Relaxed surfaces of InAsIr (F-43m)

Miller indices refer to the conventional cell with roughly a = 6.1 Å. A slab's termination, or an adsorbate's site, needn't be the most stable one. Unless it was free, the lattice is the bulk crystal's, which may come from another functional.

A (311) slab (16 As, 16 In and 16 Ir atoms), relaxed in r2SCAN with the first 18 atoms held:
48
Lattice="7.5695 0 0 2.5232 8.3684 0 0 0 29.2478" pbc="T T F"
In 1.262 1.902 12.295
In 2.523 6.086 12.295
Ir 6.308 2.663 12.76
Ir 7.569 6.847 12.76
As 3.785 3.423 13.226
As 5.046 7.608 13.226
In 5.046 0.761 14.158
In 6.308 4.945 14.158
Ir 2.523 1.522 14.624
Ir 3.785 5.706 14.624
As 7.569 2.282 15.09
As 8.831 6.466 15.09
In 2.523 3.804 16.022
In 3.785 7.988 16.022
Ir 6.308 0.38 16.487
Ir 7.569 4.565 16.487
As 3.785 1.141 16.953
As 5.046 5.325 16.953
Ir 0.656 1.736 7.853
In 3.038 7.404 7.867
As 6.182 2.879 7.969
As 7.624 6.865 7.999
In 1.421 4.32 8.294
Ir 6.015 0.523 9.038
Ir 6.381 5.092 9.222
As 2.127 1.593 9.625
As 4.024 5.637 9.77
In 5.013 2.771 10.409
In 6.496 7.618 10.392
Ir 2.57 3.809 10.745
Ir 3.895 7.928 10.94
As 7.558 4.604 11.321
As 6.53 0.329 11.406
In 7.317 6.971 17.716
In 6.614 2.471 17.994
Ir 4.218 3.429 18.437
Ir 4.858 7.543 18.573
As 2.455 8.068 18.565
As 8.399 4.567 18.882
In 2.304 1.781 19.665
Ir 6.095 5.281 19.907
In 3.435 5.671 20.014
Ir 8.504 6.689 20.186
Ir 7.515 2.941 20.458
As 6.248 7.556 20.733
As 5.084 3.264 20.821
In 6.901 0.549 21.287
In 8.548 4.728 22.183

A (311) slab (8 As, 8 In and 8 Ir atoms), relaxed in r2SCAN with the first 9 atoms held:
24
Lattice="4.3702 0 0 -2.1851 7.2472 0 0 0 28.7819" pbc="T T F"
In 2.185 0.659 12.295
Ir 0 5.271 12.76
As 0 2.635 13.226
In 2.185 4.612 14.158
Ir 2.185 1.977 14.624
As 0 6.588 15.09
In 0 1.318 16.022
Ir 2.185 5.93 16.487
As 2.185 3.294 16.953
As 0 4.692 7.584
Ir 0 7.079 7.691
Ir 2.185 3.916 8.472
In 2.185 6.577 8.979
As 2.185 1.637 9.378
In 0 3.957 10.353
Ir 0 1.326 10.835
As 2.185 6.022 11.676
In 0 5.372 17.912
Ir 0 2.671 18.398
As 0 0.168 18.639
In 2.185 2.403 20.126
Ir 0 6.933 20.15
As 0 4.267 20.452
In 2.185 6.85 21.571

A (210) slab (20 As, 20 In and 20 Ir atoms), relaxed in r2SCAN with the first 22 atoms held:
60
Lattice="7.5695 0 0 -2.5232 11.2839 0 0 0 28.1599" pbc="T T F"
In 5.046 1.128 12.007
As 6.308 3.949 12.007
In 0 6.77 12.007
As 1.262 9.591 12.007
Ir 3.785 3.385 12.698
Ir -1.262 9.027 12.698
As 0 0 13.389
In 1.262 2.821 13.389
As 2.523 5.642 13.389
In 3.785 8.463 13.389
Ir 0 5.078 14.08
Ir 2.523 10.72 14.08
As 3.785 1.693 14.771
In 5.046 4.514 14.771
As -1.262 7.335 14.771
In 0 10.156 14.771
Ir 1.262 1.128 15.462
Ir 3.785 6.77 15.462
In 6.308 0.564 16.153
As 0 3.385 16.153
In 1.262 6.206 16.153
As 2.523 9.027 16.153
In 3.032 1.616 7.592
As 4.988 4.596 7.801
In 0.382 3.011 8.199
As -0.108 10.203 8.16
In -1.318 7.252 8.451
In 2.359 8.965 8.794
Ir 2.848 4.064 8.853
Ir 5.074 9.604 8.855
Ir 5.339 2.531 8.956
As 6.365 0.37 9.311
As 1.425 5.988 9.449
Ir -0.886 4.936 9.693
Ir 3.907 0.262 9.814
As 2.554 2.464 10.695
Ir -0.073 2.112 10.792
In 4.161 5.358 10.78
As 4.843 8.276 10.83
In -1.136 11.016 10.794
Ir 2.516 7.499 11.155
Ir 0.083 8.534 16.89
Ir 5.299 3.165 17.177
As -0.919 10.831 17.323
In 2.598 2.658 17.374
As 4.25 5.325 17.37
In 5.03 8.305 17.435
Ir 3.263 10.153 18.341
Ir 0.584 4.308 18.384
As 4.935 1.156 18.609
As -0.23 6.709 18.746
Ir 2.635 0.518 19.212
Ir 4.949 6.36 19.396
In 0.971 9.171 19.463
As 1.007 2.281 19.821
In 2.491 5.418 19.789
In 5.858 3.914 19.983
As 3.748 8.388 20.13
In -2.076 10.477 20.176
Ir 6.491 1.366 20.325

A (111) slab (4 As, 4 In and 4 Ir atoms), relaxed in r2SCAN with the first 6 atoms held:
12
Lattice="4.3702 0 0 -2.1851 3.7847 0 0 0 26.829" pbc="T T F"
As 2.185 1.262 10.738
Ir 0 0 11.63
In 0 2.523 12.522
As 0 0 14.307
Ir 0 2.523 15.199
In 2.185 1.262 16.091
As 0 2.523 7.405
Ir 2.185 1.262 8.115
In 0 0 8.972
As 0 2.523 17.892
Ir 2.185 1.262 18.72
In 0 0 19.677

A (331) slab (20 As, 20 In and 20 Ir atoms), relaxed in r2SCAN with the first 26 atoms held:
60
Lattice="8.7405 0 0 2.1851 9.5247 0 0 0 28.5189" pbc="T T F"
As 4.37 4.01 11.424
As 8.74 4.01 11.424
Ir 2.185 2.507 11.778
Ir 6.555 2.507 11.778
In 4.37 1.003 12.133
In 8.74 1.003 12.133
As 2.185 7.52 12.842
As 6.555 7.52 12.842
Ir 4.37 6.016 13.196
Ir 8.74 6.016 13.196
In 2.185 4.512 13.551
In 6.555 4.512 13.551
As 2.185 1.504 14.259
As 6.555 1.504 14.259
Ir 0 0 14.614
Ir 4.37 0 14.614
In 4.37 8.021 14.968
In 8.74 8.021 14.968
As 4.37 5.013 15.677
As 8.74 5.013 15.677
Ir 2.185 3.509 16.032
Ir 6.555 3.509 16.032
In 4.37 2.005 16.386
In 8.74 2.005 16.386
As 2.185 8.522 17.095
As 6.555 8.522 17.095
In 6.527 8.355 7.175
As 4.323 2.825 7.479
In 8.761 0.616 7.876
Ir 5.749 0.965 8.146
Ir 2.918 0.961 8.164
As 6.557 5.894 8.456
As 2.214 6.267 8.939
Ir 4.362 4.8 9.018
In 6.763 3.218 9.142
In 1.991 3.305 9.13
Ir 8.741 5.064 9.172
Ir 6.529 8.953 9.967
As 2.075 0.357 10.294
As 6.657 0.38 10.258
Ir 2.198 8.339 10.375
In 4.643 6.987 10.636
In 8.463 7.132 10.743
In 2.187 5.707 17.572
In 6.567 5.711 17.573
Ir 8.751 7.395 17.597
Ir 4.387 7.325 17.738
Ir 5.844 0.46 18.354
As 1.917 2.651 18.436
As 6.727 2.686 18.434
Ir 8.697 1.034 18.906
In 4.422 9.286 19.557
As 4.326 5.881 19.793
As 8.737 5.93 19.751
Ir 2.118 4.513 19.914
Ir 6.447 4.552 19.927
In 9.578 8.543 20.178
As 4.679 0.366 20.472
In 4.305 2.994 20.553
In 8.648 3.074 20.762
